Relaxed point defects in ScY2Ga3O9 (P63cm)

Each is one defect in a periodic cell, named by the atoms that it adds and removes. Nearby atoms may have rearranged, and its site needn't be the most stable one. Unless it was free, the lattice is the bulk crystal's, which may come from another functional.

One interstitial Y atom (Ga18O54Sc6Y13, charge +2, atomic moments summing to 0.7 μB), loosely relaxed in r2SCAN:
91
Lattice="8.9238 5.1522 0 0 10.3043 0 0 0 11.5392" pbc="T T T"
Sc 2.995 5.151 0.02
Sc 8.878 5.152 0.002
Y 5.983 6.814 0.45
Y 5.981 3.491 0.45
Y 8.917 8.588 0.483
Y 8.919 12.02 0.481
O 2.154 3.515 1.187
O 2.154 6.785 1.185
O 1.845 10.307 1.217
O 7.64 10.304 1.224
O 4.723 5.153 1.269
O 8.07 6.66 1.271
O 5.011 8.627 1.252
O 5.014 11.981 1.258
O 8.07 13.948 1.269
Y 3.925 10.305 1.848
O 8.919 8.613 2.909
O 8.918 11.993 2.909
O 6.005 3.529 2.962
O 6.004 6.781 2.962
Ga 2.011 3.453 3.096
Ga 2.008 6.852 3.096
Ga 7.854 10.306 3.127
Ga 4.9 5.155 3.167
Ga 7.956 6.878 3.168
O 3.015 8.621 3.186
Ga 1.689 10.301 3.217
O 3.017 11.983 3.19
Ga 7.957 13.731 3.167
Ga 5.072 8.365 3.288
O 5.8 10.302 3.33
Ga 5.077 12.245 3.285
O 2.96 5.152 3.372
O 8.787 5.152 3.452
O 1.9 3.431 4.987
O 1.902 6.871 4.989
O 7.907 10.303 4.997
O 4.989 5.152 5.055
O 7.895 6.948 5.05
O 5.02 8.508 5.111
O 1.911 10.301 5.053
O 5.024 12.099 5.107
O 7.895 13.658 5.052
Sc 2.931 5.152 5.748
Sc 8.875 5.151 5.814
Sc 5.953 10.304 5.844
Y 2.948 1.73 5.981
Y 2.944 8.571 5.991
Y 8.913 8.604 6.2
Y 8.916 12.004 6.2
Y 5.958 3.454 6.261
Y 5.961 6.849 6.261
O 0.938 1.546 7.005
O 3.8 3.574 6.995
O 1.209 5.152 7.009
O 7.195 5.151 7.035
O 3.803 6.728 6.996
O 0.934 8.76 7.007
O 6.82 8.798 7.037
O 4.078 10.306 6.999
O 6.821 11.81 7.037
O 5.962 3.454 8.686
O 5.963 6.851 8.687
O 8.912 8.599 8.695
O 8.912 12.012 8.697
Ga 3.968 3.525 8.841
Ga 3.969 6.777 8.842
Ga 0.905 1.693 8.853
Ga 0.999 5.152 8.908
Ga 6.974 5.152 8.917
Ga 0.905 8.613 8.855
Ga 6.943 8.587 8.892
Ga 4.008 10.305 8.866
Ga 6.942 12.022 8.892
O 2.976 1.719 8.981
O 2.977 8.585 8.978
O 2.931 5.152 9.166
O 8.915 5.154 9.162
O 5.937 10.304 9.177
O 0.859 1.793 10.746
O 4.114 3.529 10.724
O 4.114 6.774 10.723
O 0.86 8.514 10.748
O 0.929 5.151 10.821
O 6.904 5.151 10.796
O 6.979 8.517 10.779
O 6.978 12.091 10.78
O 4.011 10.304 10.927
Sc 6.119 10.303 11.349
Y 2.902 1.894 11.356
Y 2.901 8.408 11.358

One interstitial Sc atom (Ga18O54Sc7Y12, charge +3), loosely relaxed in r2SCAN:
91
Lattice="8.9238 5.1522 0 0 10.3043 0 0 0 11.5392" pbc="T T T"
Sc 3 5.151 0.006
Y 5.974 3.466 0.442
Y 5.976 6.839 0.442
Y 0 6.867 0.464
Y 8.923 8.59 0.465
O 2.162 3.517 1.193
O 2.164 6.788 1.192
O 4.986 8.722 1.238
O 1.992 10.306 1.216
O 7.653 10.306 1.232
O 4.986 11.888 1.24
O 4.74 5.153 1.262
O 8.069 6.655 1.258
O 8.069 13.954 1.257
Sc 3.957 10.304 1.787
O 0.011 3.451 2.899
O 5.983 3.463 2.93
O 5.983 6.838 2.93
O 0.012 6.85 2.898
Ga 2.025 3.443 3.081
Ga 4.915 5.152 3.142
Ga 2.025 6.861 3.081
Ga 7.969 6.862 3.14
O 3.059 8.693 3.098
Ga 7.878 10.304 3.111
O 3.056 11.914 3.098
Ga 7.97 13.745 3.14
Ga 1.809 10.305 3.213
Ga 5.05 8.436 3.264
O 5.785 10.302 3.299
Ga 5.048 12.17 3.262
O 2.969 5.152 3.366
O 8.886 5.151 3.403
O 1.945 3.386 4.955
O 5.012 5.153 5.015
O 1.945 6.92 4.955
O 7.904 6.929 5.01
O 7.905 10.306 4.965
O 7.904 13.68 5.01
O 5.004 8.516 5.091
O 1.966 10.305 5.055
O 5.004 12.091 5.089
Sc 2.952 5.153 5.72
Sc 8.901 5.153 5.787
Sc 5.955 10.304 5.839
Y 2.967 1.725 6.071
Y 2.965 8.58 6.072
Y -0.001 3.447 6.163
Y 5.967 3.452 6.234
Y 0.003 6.858 6.165
Y 5.971 6.852 6.234
O 0.923 1.546 7.001
O 3.818 3.599 6.992
O 1.218 5.152 6.973
O 7.203 5.151 7.015
O 3.82 6.706 6.991
O 0.922 8.761 7.002
O 6.839 8.792 7.017
O 4.116 10.305 7.026
O 6.84 11.817 7.016
O 5.965 3.454 8.676
O 5.966 6.854 8.677
O 8.919 8.605 8.685
O 8.919 12.009 8.686
Ga 3.976 3.529 8.84
Ga 3.977 6.778 8.84
Ga 0.897 1.697 8.851
Ga 1.004 5.154 8.886
Ga 6.971 5.153 8.902
Ga 0.898 8.613 8.852
Ga 6.946 8.589 8.879
Ga 4.024 10.306 8.887
Ga 6.945 12.023 8.878
O 2.979 8.593 8.957
O 2.978 12.02 8.957
O 2.934 5.155 9.161
O 8.908 5.155 9.163
O 5.952 10.306 9.171
O 0.865 1.784 10.744
O 4.11 3.52 10.722
O 4.11 6.784 10.722
O 0.865 8.523 10.744
O 0.941 5.153 10.809
O 6.894 5.151 10.794
O 6.984 8.519 10.771
O 6.982 12.091 10.771
O 4.023 10.306 10.908
Y 2.907 1.875 11.375
Y 2.907 8.431 11.375
Sc 6.115 10.303 11.356
Sc 8.867 5.153 11.52

One interstitial Sc atom (Ga18O54Sc7Y12, charge +2, atomic moments summing to 0.7 μB), loosely relaxed in r2SCAN:
91
Lattice="8.9238 5.1522 0 0 10.3043 0 0 0 11.5392" pbc="T T T"
Sc 2.999 5.152 0.004
Y 5.973 6.844 0.45
Y 0.001 3.44 0.465
Y 5.971 3.462 0.451
Y 0.003 6.864 0.463
O 2.164 3.518 1.175
O 2.164 6.783 1.172
O 4.97 8.73 1.214
O 2.01 10.306 1.194
O 7.65 10.304 1.215
O 4.973 11.88 1.219
O 4.735 5.154 1.256
O 8.075 6.657 1.254
O 8.075 13.953 1.251
Sc 3.963 10.306 1.826
O 0.013 3.459 2.899
O 5.995 3.482 2.931
O 0.012 6.846 2.899
O 5.994 6.831 2.93
Ga 2.035 3.439 3.079
Ga 4.914 5.155 3.144
Ga 2.031 6.868 3.079
Ga 7.976 6.87 3.142
O 3.045 8.669 3.119
Ga 7.86 10.308 3.109
O 3.049 11.935 3.118
Ga 7.977 13.741 3.142
Ga 1.803 10.302 3.216
Ga 5.044 8.422 3.274
O 5.783 10.304 3.296
Ga 5.049 12.191 3.272
O 2.969 5.153 3.365
O 8.875 5.153 3.409
O 1.937 3.396 4.969
O 5.013 5.154 5.025
O 1.936 6.904 4.971
O 7.903 6.932 5.02
O 7.906 10.304 4.976
O 7.905 13.676 5.021
O 5.008 8.517 5.107
O 1.959 10.305 5.068
O 5.009 12.09 5.104
Sc 2.95 5.152 5.721
Sc 8.898 5.152 5.788
Sc 5.958 10.305 5.843
Y 2.963 1.728 6.06
Y 2.96 8.575 6.059
Y 5.968 3.451 6.24
Y 0.001 6.855 6.17
Y 5.971 6.853 6.241
Y 8.922 8.602 6.168
O 0.92 1.546 6.999
O 3.819 3.602 6.989
O 1.217 5.151 6.98
O 7.205 5.152 7.019
O 3.821 6.704 6.989
O 0.919 8.761 7
O 6.84 8.791 7.019
O 4.112 10.304 7.014
O 6.84 11.819 7.019
O 5.967 3.455 8.674
O 5.968 6.852 8.675
O 8.919 8.601 8.686
O 8.918 12.011 8.687
Ga 3.972 3.526 8.841
Ga 3.973 6.779 8.84
Ga 0.905 1.698 8.851
O 2.969 1.734 8.943
Ga 1.002 5.153 8.889
Ga 6.972 5.153 8.909
Ga 0.906 8.61 8.852
O 2.969 8.572 8.943
Ga 6.949 8.589 8.883
Ga 4.025 10.304 8.87
Ga 6.948 12.021 8.883
O 2.934 5.153 9.162
O 8.909 5.154 9.163
O 5.974 10.305 9.161
O 0.869 1.783 10.745
O 4.119 3.517 10.722
O 4.119 6.787 10.722
O 0.868 8.524 10.746
O 0.934 5.152 10.804
O 6.892 5.152 10.801
O 6.98 8.512 10.775
O 4.021 10.304 10.838
O 6.979 12.097 10.775
Y 2.919 1.86 11.373
Y 2.917 8.444 11.375
Sc 6.1 10.303 11.352
Sc 8.87 5.152 11.52

One interstitial Ga atom (Ga19O54Sc6Y12, charge +3), loosely relaxed in r2SCAN:
91
Lattice="8.9238 5.1522 0 0 10.3043 0 0 0 11.5392" pbc="T T T"
Sc 2.991 5.153 0.019
Y 5.942 3.438 0.469
Y 5.941 6.867 0.469
Y 8.915 8.587 0.467
Y 8.915 12.02 0.467
O 2.163 3.498 1.217
O 2.161 6.803 1.215
O 2.09 10.305 1.23
O 7.646 10.305 1.244
O 4.732 5.152 1.281
O 8.046 6.654 1.268
O 4.913 8.852 1.258
O 4.917 11.76 1.255
O 8.047 13.954 1.267
Ga 3.897 10.308 1.862
O 0.003 3.451 2.906
O 0.006 6.851 2.907
O 5.955 6.879 2.922
O 5.956 13.727 2.922
Ga 2.004 3.457 3.088
Ga 2.009 6.856 3.09
Ga 7.959 6.862 3.147
O 3.081 8.759 3.114
Ga 7.884 10.304 3.124
O 3.092 11.83 3.116
Ga 7.959 13.744 3.147
Ga 4.899 5.152 3.151
Ga 5.043 8.486 3.288
Ga 1.824 10.3 3.264
Ga 5.05 12.12 3.288
O 2.95 5.154 3.385
O 8.899 5.15 3.396
O 5.838 10.302 3.371
O 1.957 3.354 4.951
O 5.019 5.152 5.01
O 1.956 6.948 4.957
O 7.893 6.923 5.012
O 7.942 10.305 4.984
O 7.893 13.685 5.012
O 4.984 8.518 5.117
O 1.959 10.301 5.107
O 4.989 12.09 5.117
Sc 2.958 5.152 5.737
Sc 8.889 5.151 5.811
Sc 5.97 10.304 5.84
Y 2.963 1.723 6.144
Y 0.002 3.444 6.176
Y 0.001 6.859 6.176
Y 5.962 6.857 6.249
Y 2.962 8.579 6.152
Y 5.962 3.448 6.251
O 0.891 1.545 7.018
O 3.821 3.622 7
O 1.22 5.151 6.982
O 7.187 5.153 7.034
O 3.823 6.679 7.001
O 0.888 8.76 7.02
O 6.85 8.786 7.028
O 4.144 10.305 7.029
O 6.849 11.821 7.029
O 5.954 3.448 8.697
O 5.955 6.859 8.698
O 8.917 8.609 8.72
O 8.919 12 8.72
Ga 0.892 1.7 8.869
O 2.957 1.742 8.925
Ga 3.962 3.523 8.857
Ga 1.006 5.152 8.904
Ga 6.946 5.153 8.923
Ga 3.964 6.783 8.858
Ga 0.892 8.606 8.87
O 2.957 8.565 8.921
Ga 6.946 8.594 8.901
Ga 4.033 10.305 8.866
Ga 6.947 12.015 8.9
O 2.934 5.154 9.186
O 8.879 5.154 9.189
O 5.99 10.305 9.174
O 4.092 3.504 10.747
O 4.092 6.802 10.747
O 0.866 1.765 10.765
O 0.943 5.151 10.834
O 6.846 5.153 10.827
O 0.867 8.54 10.765
O 6.957 8.514 10.803
O 4.007 10.304 10.759
O 6.957 12.095 10.802
Y 2.917 1.819 11.412
Y 2.918 8.484 11.416
Sc 6.055 10.305 11.39
Sc 8.818 5.152 11.512

One interstitial Ga atom (Ga19O54Sc6Y12, charge +1), loosely relaxed in r2SCAN:
91
Lattice="8.9238 5.1522 0 0 10.3043 0 0 0 11.5392" pbc="T T T"
Y 2.961 1.742 0.338
Y 5.93 3.46 0.338
Y 5.936 6.887 0.421
Y 2.956 8.603 0.434
Y 8.91 8.609 0.422
Y 8.918 12.043 0.433
O 5.103 11.768 0.79
O 2.104 3.665 1.184
O 4.694 5.162 1.184
O 2.093 6.679 1.224
O 1.766 10.335 1.244
O 8.011 13.94 1.244
O 8.026 6.706 1.25
O 5.103 8.962 1.324
O 7.534 10.365 1.324
Ga 5.791 10.577 2.189
O 2.958 1.805 2.885
O 0.111 3.416 2.891
O 5.877 3.492 2.884
O 0.021 6.839 2.915
O 5.909 6.761 2.892
O 2.986 8.552 2.915
Ga 2.031 3.484 3.102
Ga 4.889 5.134 3.103
Ga 1.989 6.855 3.127
Ga 7.943 6.85 3.132
Ga 1.962 10.328 3.125
Ga 7.92 13.769 3.124
Ga 4.915 8.335 3.27
Ga 8.166 10.214 3.269
O 2.962 5.171 3.406
O 8.922 5.151 3.407
Ga 4.838 12.229 3.366
O 6.433 9.457 3.638
O 1.977 3.374 5.007
O 5.011 5.125 5.009
O 1.943 6.935 5.011
O 7.886 6.947 4.991
O 2.066 10.329 4.989
O 7.867 13.678 4.987
O 4.79 8.432 5.109
O 8.143 10.371 5.109
O 4.934 12.06 5.171
Sc 8.914 5.166 5.724
Sc 2.97 5.158 5.761
Sc 5.992 10.227 5.758
Y 2.956 1.718 6.244
Y 0.034 3.435 6.211
Y 5.955 3.45 6.244
Y 5.929 6.839 6.21
Y 0.032 6.905 6.235
Y 2.925 8.575 6.234
O 0.854 1.504 7.012
O 3.84 3.65 7.03
O 1.251 5.148 7.032
O 7.192 5.163 7.011
O 3.838 6.641 7.032
O 6.836 8.765 6.969
O 0.831 8.859 7.011
O 4.187 10.282 6.985
O 6.846 11.817 6.984
O 2.943 1.721 8.712
O 5.961 3.463 8.71
O 0.042 6.9 8.668
O 5.949 6.877 8.691
O 2.925 8.565 8.669
O 8.918 8.591 8.691
Ga 6.945 8.581 8.85
Ga 3.935 10.283 8.823
Ga 6.973 12.036 8.823
Ga 0.949 1.693 8.897
Ga 3.931 3.493 8.889
Ga 1.019 5.171 8.905
Ga 6.981 5.176 8.896
Ga 3.934 6.854 8.905
Ga 0.962 8.634 8.906
O 5.949 10.305 9.05
O 2.951 5.19 9.232
O 8.917 5.161 9.225
O 3.976 3.414 10.744
O 6.965 8.54 10.742
O 3.858 10.222 10.674
O 7.063 12.074 10.674
O 0.98 1.806 10.787
O 0.855 5.171 10.786
O 6.868 5.204 10.786
O 4.016 6.997 10.786
O 1.013 8.546 10.806
Sc 5.928 10.338 11.096
Sc 2.96 5.175 11.505
Sc 8.912 5.171 11.536

One interstitial Ga atom (Ga19O54Sc6Y12, charge +2, atomic moments summing to 0.8 μB), loosely relaxed in r2SCAN:
91
Lattice="8.9238 5.1522 0 0 10.3043 0 0 0 11.5392" pbc="T T T"
Y 2.935 1.746 0.334
Y 5.94 3.485 0.334
Y 5.939 6.89 0.415
Y 2.954 8.599 0.417
Y 8.907 8.607 0.415
Y 8.922 12.042 0.417
O 5.093 11.786 0.966
O 2.093 3.664 1.193
O 4.701 5.17 1.193
O 2.091 6.681 1.221
O 8.029 6.701 1.249
O 1.77 10.329 1.244
O 8.015 13.933 1.244
O 5.101 8.953 1.326
O 7.541 10.362 1.326
Ga 5.819 10.527 2.117
O 2.954 1.8 2.87
O 0.076 3.424 2.893
O 5.884 3.491 2.87
O 0.023 6.835 2.913
O 5.917 6.796 2.894
O 2.988 8.549 2.913
Ga 2.005 3.497 3.104
Ga 4.889 5.161 3.105
Ga 1.993 6.849 3.126
Ga 7.953 6.83 3.13
Ga 1.952 10.305 3.123
Ga 7.944 13.763 3.123
Ga 4.89 8.333 3.29
Ga 8.182 10.233 3.289
Ga 4.778 12.329 3.308
O 2.963 5.169 3.404
O 0.002 10.294 3.408
O 6.319 9.658 3.65
O 1.977 3.368 4.998
O 5.016 5.123 4.998
O 1.946 6.931 5.01
O 7.887 6.947 4.985
O 2.075 10.318 4.981
O 7.873 13.664 4.981
O 4.817 8.425 5.119
O 8.139 10.343 5.118
O 4.95 12.033 5.082
Sc 8.92 5.155 5.727
Sc 2.973 5.153 5.766
Sc 5.985 10.24 5.805
Y 2.957 1.711 6.228
Y 0.038 3.422 6.22
Y 5.96 3.447 6.228
Y 5.94 6.827 6.22
Y 0.035 6.893 6.236
Y 2.932 8.568 6.236
O 0.866 1.49 7.006
O 3.851 3.631 7.02
O 1.255 5.143 7.037
O 7.199 5.145 7.007
O 3.84 6.636 7.037
O 0.841 8.843 7.011
O 6.842 8.754 6.974
O 4.188 10.293 6.979
O 6.837 11.823 6.979
O 2.942 1.718 8.712
O 5.964 3.462 8.711
O 0.025 6.894 8.684
O 5.957 6.869 8.698
O 2.939 8.577 8.684
O 8.921 8.58 8.698
Ga 6.949 8.572 8.845
Ga 3.932 10.293 8.823
Ga 6.966 12.044 8.823
Ga 0.952 1.687 8.893
Ga 3.939 3.481 8.89
Ga 1.023 5.162 8.907
Ga 6.985 5.17 8.893
Ga 3.941 6.846 8.907
Ga 0.964 8.632 8.902
O 5.948 10.304 9.036
O 2.963 5.172 9.239
O 8.919 5.159 9.223
O 6.955 8.558 10.742
O 3.887 10.268 10.693
O 7.01 12.071 10.693
O 0.977 1.802 10.79
O 3.993 3.385 10.757
O 0.859 5.167 10.787
O 6.873 5.204 10.789
O 4.017 6.991 10.787
O 1.014 8.544 10.803
Sc 5.932 10.331 11.062
Sc 2.961 5.173 11.507
Sc 8.913 5.168 11.534

O in place of one Y atom (Ga18O55Sc6Y11, charge +1, atomic moments summing to 1.7 μB), loosely relaxed in r2SCAN:
90
Lattice="8.9238 5.1522 0 0 10.3043 0 0 0 11.5392" pbc="T T T"
O 0.141 2.629 0.366
Y 0.015 6.706 0.403
Y 5.968 6.937 0.373
Y 2.964 8.569 0.435
Y 5.946 13.73 0.423
Y 2.973 1.76 0.502
O 8.303 6.835 1.095
O 4.768 5.182 1.239
O 2.104 6.669 1.249
O 5.032 8.794 1.242
O 1.724 10.303 1.203
O 5.063 11.812 1.246
O 8.069 13.902 1.232
O 2.188 3.687 1.308
O 7.559 10.238 1.303
O 6.107 6.886 2.822
O 2.96 8.598 2.932
O 2.961 12.003 2.939
O 8.892 11.961 2.905
O 5.96 13.729 2.917
Ga 1.98 3.494 3.142
Ga 4.963 5.157 3.115
Ga 2.003 6.839 3.128
Ga 4.982 8.644 3.117
O 8.919 8.594 3.146
Ga 1.932 10.309 3.109
Ga 4.977 11.996 3.132
Ga 7.934 13.748 3.119
Ga 7.976 6.94 3.243
Ga 7.927 10.261 3.201
O 8.87 5.232 3.337
O 3.008 5.181 3.445
O 5.968 10.313 3.428
O 1.979 3.407 5.018
O 5.067 5.187 4.998
O 1.923 6.932 5.01
O 4.943 8.512 4.993
O 2.014 10.294 4.986
O 4.928 12.093 5.007
O 7.922 13.694 4.993
O 7.863 6.915 5.098
O 7.974 10.349 5.071
Sc 8.914 5.154 5.749
Sc 2.989 5.169 5.753
Sc 5.942 10.328 5.782
Y 2.967 1.729 6.144
Y 5.952 3.452 6.196
Y 0.001 6.886 6.232
Y 2.967 8.59 6.167
Y 8.92 8.614 6.155
Y 5.952 6.871 6.256
O 0.872 1.527 6.928
O 3.862 3.609 7.024
O 1.235 5.152 7.021
O 3.842 6.68 7.011
O 0.879 8.819 7.02
O 6.814 8.817 7.031
O 4.153 10.334 7.014
O 6.804 11.852 7.019
O 7.206 5.131 7.06
O 5.957 6.858 8.713
O 2.976 8.581 8.705
O 8.922 8.565 8.681
O 8.91 12.032 8.684
Ga 0.917 1.738 8.776
O 2.845 1.745 8.795
O 5.95 3.458 8.754
Ga 3.94 3.475 8.917
Ga 1.038 5.141 8.908
Ga 6.973 5.165 8.931
Ga 3.956 6.846 8.908
Ga 1.005 8.593 8.885
Ga 6.923 8.651 8.907
Ga 3.943 10.318 8.903
Ga 6.913 12.014 8.912
O 3.014 5.159 9.187
O 5.89 10.357 9.172
O 0.1 0.074 9.259
O 6.837 8.575 10.749
O 3.99 3.358 10.801
O 0.994 5.188 10.75
O 6.932 5.16 10.819
O 4.019 6.94 10.792
O 1.008 8.445 10.764
O 3.83 10.329 10.783
O 6.975 12.051 10.803
O 0.848 1.868 10.958
Sc 5.881 10.283 11.45
Sc 2.952 5.149 11.524
Sc 0.025 10.097 11.502

O in place of one Y atom (Ga18O55Sc6Y11, charge +3, atomic moments summing to 1.7 μB), loosely relaxed in r2SCAN:
90
Lattice="8.9238 5.1522 0 0 10.3043 0 0 0 11.5392" pbc="T T T"
Sc 5.816 10.405 0.056
O 8.5 8.034 0.305
Y 2.885 1.775 0.44
Y 5.93 3.424 0.393
Y 5.828 6.794 0.415
Y 2.929 8.594 0.404
Y 8.908 11.902 0.477
O 8.154 6.909 1.076
O 5.067 8.758 1.141
O 4.7 5.133 1.245
O 2.105 6.683 1.24
O 1.697 10.318 1.199
O 4.979 11.859 1.222
O 8.042 13.916 1.232
O 2.05 3.759 1.272
O 7.425 10.33 1.414
O 6.049 6.87 2.832
O 2.92 1.791 2.887
O 0.022 6.845 2.921
O 2.984 8.624 2.882
O 5.94 13.723 2.909
Ga 4.975 8.617 3.047
Ga 4.921 5.113 3.126
Ga 2.022 6.844 3.124
Ga 1.918 10.333 3.096
Ga 4.942 12.047 3.116
Ga 7.93 13.775 3.117
Ga 1.936 3.481 3.185
Ga 7.946 6.941 3.235
O 8.915 8.601 3.175
O 5.977 10.333 3.244
Ga 7.994 10.311 3.215
O 8.864 5.246 3.312
O 2.971 5.135 3.422
O 4.957 8.578 4.922
O 5.041 5.155 4.991
O 1.961 6.921 5.009
O 2.025 10.315 4.969
O 4.933 12.031 4.987
O 7.915 13.698 4.99
O 2.007 3.381 5.057
O 7.871 6.889 5.076
O 7.94 10.378 5.062
Sc 2.983 5.145 5.782
Sc 8.919 5.15 5.759
Sc 5.943 10.315 5.805
Y 0.009 3.443 6.098
Y 0.008 6.886 6.225
Y 5.946 6.862 6.165
Y 2.977 8.597 6.15
Y 2.981 12.014 6.209
Y 5.962 13.737 6.211
O 6.816 8.78 6.918
O 0.862 1.523 6.955
O 3.888 3.621 7.026
O 1.216 5.135 7.02
O 3.885 6.696 7.017
O 0.896 8.8 7.003
O 7.148 5.159 7.051
O 4.223 10.284 7.057
O 6.785 11.804 7.085
O 2.938 1.708 8.701
O 2.955 8.575 8.74
Ga 6.962 8.605 8.736
O 8.875 8.559 8.693
O 8.922 12.012 8.698
Ga 0.942 1.685 8.792
O 5.965 13.745 8.793
Ga 3.947 3.468 8.913
Ga 1.017 5.129 8.902
Ga 6.977 5.148 8.928
Ga 3.941 6.86 8.894
O 6.014 6.938 8.858
Ga 0.986 8.578 8.888
Ga 3.968 10.261 8.925
Ga 6.955 11.992 8.946
O 2.986 5.167 9.179
O 0.034 10.28 9.197
O 6.006 10.083 9.372
O 1.005 1.702 10.686
O 3.944 3.386 10.799
O 0.941 5.186 10.771
O 6.91 5.176 10.831
O 3.986 6.936 10.778
O 0.971 8.446 10.789
O 3.831 10.375 10.79
O 6.955 12.032 10.811
O 7.472 8.412 11.117
Sc 2.913 5.186 11.464
Sc 0.018 10.141 11.477

O in place of one Y atom (Ga18O55Sc6Y11, charge -1), loosely relaxed in r2SCAN:
90
Lattice="8.9238 5.1522 0 0 10.3043 0 0 0 11.5392" pbc="T T T"
Sc 2.857 5.1 -0.001
Sc 5.942 10.349 0.089
O 8.311 8.188 0.308
Y 2.839 1.786 0.444
Y 5.856 6.822 0.442
Y 2.944 8.605 0.411
Y 5.921 13.71 0.434
Y 0.001 6.756 0.453
O 8.11 6.902 1.059
O 5.052 8.765 1.239
O 1.708 10.28 1.246
O 4.984 11.825 1.25
O 8.031 13.956 1.227
O 2.16 3.688 1.298
O 4.73 5.14 1.265
O 2.118 6.688 1.264
O 7.515 10.507 1.347
O 6.018 6.867 2.876
O 2.97 8.606 2.949
O 5.935 13.711 2.942
O 2.931 1.702 2.968
O 0.036 6.907 2.971
Ga 1.968 3.5 3.112
Ga 4.93 5.132 3.141
Ga 2.005 6.864 3.148
Ga 4.954 8.613 3.131
Ga 1.926 10.325 3.122
Ga 7.882 10.324 3.128
Ga 4.926 11.978 3.135
Ga 7.943 13.781 3.102
Ga 7.956 6.963 3.159
O 8.899 8.627 3.201
O 8.866 5.253 3.343
O 2.992 5.195 3.47
O 5.879 10.285 3.471
O 2.014 3.382 5.013
O 5.058 5.17 5.011
O 1.952 6.939 5.043
O 4.916 8.476 5.013
O 2.011 10.29 5.008
O 7.955 10.38 5.019
O 4.914 12.082 5.024
O 7.906 13.716 4.993
O 7.86 6.901 5.051
Sc 5.939 10.294 5.746
Sc 2.989 5.156 5.752
Sc 8.903 5.162 5.756
Y 0.018 3.449 6.066
Y 5.946 3.432 6.192
Y 5.956 6.874 6.228
Y 2.965 8.581 6.203
Y 2.986 12.016 6.198
Y 8.917 12.031 6.196
O 0.869 1.523 6.985
O 3.868 3.646 6.992
O 1.221 5.143 6.995
O 7.141 5.148 7.02
O 3.871 6.671 7.032
O 0.873 8.795 6.997
O 6.868 8.79 6.98
O 4.232 10.265 7.032
O 6.784 11.798 7.033
O 3.035 12.009 8.62
O 8.901 12.021 8.637
O 0.036 3.406 8.682
O 2.958 8.574 8.703
O 5.951 13.726 8.702
O 5.994 6.918 8.765
Ga 0.996 1.653 8.861
Ga 3.963 3.444 8.895
Ga 1.042 5.135 8.894
Ga 6.947 5.127 8.913
Ga 3.943 6.837 8.918
Ga 0.949 8.58 8.886
Ga 7.049 8.582 8.864
Ga 4.015 10.274 8.928
Ga 6.94 11.958 8.91
O 8.856 15.384 9.135
O 3.019 5.134 9.159
O 6.035 10.154 9.286
O 1.167 1.493 10.656
O 0.974 5.292 10.717
O 3.982 3.36 10.776
O 6.848 5.158 10.804
O 3.998 6.937 10.787
O 1.003 8.496 10.766
O 3.911 10.318 10.79
O 6.951 12.083 10.77
O 7.142 8.46 10.951
Sc 0.038 10.266 11.407

O in place of one Y atom (Ga18O55Sc6Y11, charge -3), loosely relaxed in r2SCAN:
90
Lattice="8.9238 5.1522 0 0 10.3043 0 0 0 11.5392" pbc="T T T"
Sc 2.953 5.142 0.001
Sc 8.918 5.179 0.001
Sc 5.923 10.403 0.07
Y 0.014 6.701 0.441
Y 2.967 8.597 0.402
Y 2.852 1.802 0.472
Y 5.969 3.474 0.481
Y 6.091 6.952 0.457
O 2.227 3.721 1.312
O 4.778 5.21 1.263
O 2.135 6.695 1.269
O 5.047 8.829 1.263
O 1.758 10.279 1.292
O 7.541 10.417 1.323
O 5.006 11.885 1.274
O 8.082 13.791 1.255
O 7.923 6.185 1.458
O 2.944 1.706 2.992
O 5.962 3.453 2.977
O 0.064 6.818 2.998
O 5.927 6.957 3.011
O 2.98 8.587 2.983
Ga 1.97 3.493 3.109
Ga 4.949 5.207 3.124
Ga 7.977 6.817 3.145
Ga 4.952 8.64 3.149
Ga 7.894 10.26 3.11
Ga 4.946 12.024 3.145
Ga 7.995 13.733 3.124
Ga 2.019 6.851 3.154
O 8.912 8.554 3.186
Ga 1.974 10.291 3.169
O 3 5.199 3.485
O 0.079 10.213 3.549
O 5.891 10.322 3.484
O 2.013 3.392 5.016
O 5.047 5.171 5.016
O 7.888 6.85 5.029
O 7.966 10.346 5.01
O 4.9 12.11 5.029
O 7.892 13.639 5.026
O 1.962 6.951 5.057
O 4.897 8.54 5.051
O 2.098 10.308 5.069
Sc 5.927 10.328 5.734
Sc 2.997 5.165 5.754
Sc 0.012 10.273 5.769
Y 0.014 3.427 6.042
Y 2.977 1.732 6.227
Y 5.954 3.441 6.182
Y 5.957 6.871 6.179
Y 2.976 8.597 6.24
Y 8.921 12.011 6.203
O 6.849 8.807 6.923
O 0.862 1.527 7
O 3.871 3.662 6.993
O 1.227 5.128 6.993
O 7.155 5.145 6.996
O 3.872 6.682 7.026
O 0.874 8.778 7.022
O 4.202 10.309 7.021
O 6.808 11.824 6.993
O 3.001 1.752 8.632
O 8.915 8.586 8.632
O 8.895 12.022 8.644
O 5.987 6.909 8.663
O 2.969 8.606 8.71
O 5.947 13.733 8.658
Ga 6.952 8.672 8.779
Ga 0.932 1.691 8.906
Ga 3.971 3.465 8.903
Ga 1.043 5.125 8.892
Ga 6.953 5.15 8.896
Ga 3.979 6.853 8.927
Ga 0.942 8.605 8.927
Ga 3.98 10.347 8.928
Ga 6.918 12.007 8.897
O 3.047 5.149 9.141
O 8.859 5.115 9.131
O 5.924 10.345 9.126
O 6.839 8.753 10.637
O 1.197 1.497 10.695
O 1.054 5.289 10.703
O 4.018 3.37 10.78
O 6.824 5.113 10.757
O 4.047 6.951 10.785
O 1.004 8.505 10.787
O 3.899 10.349 10.799
O 6.959 12.107 10.771
O 7.879 7.906 11.267
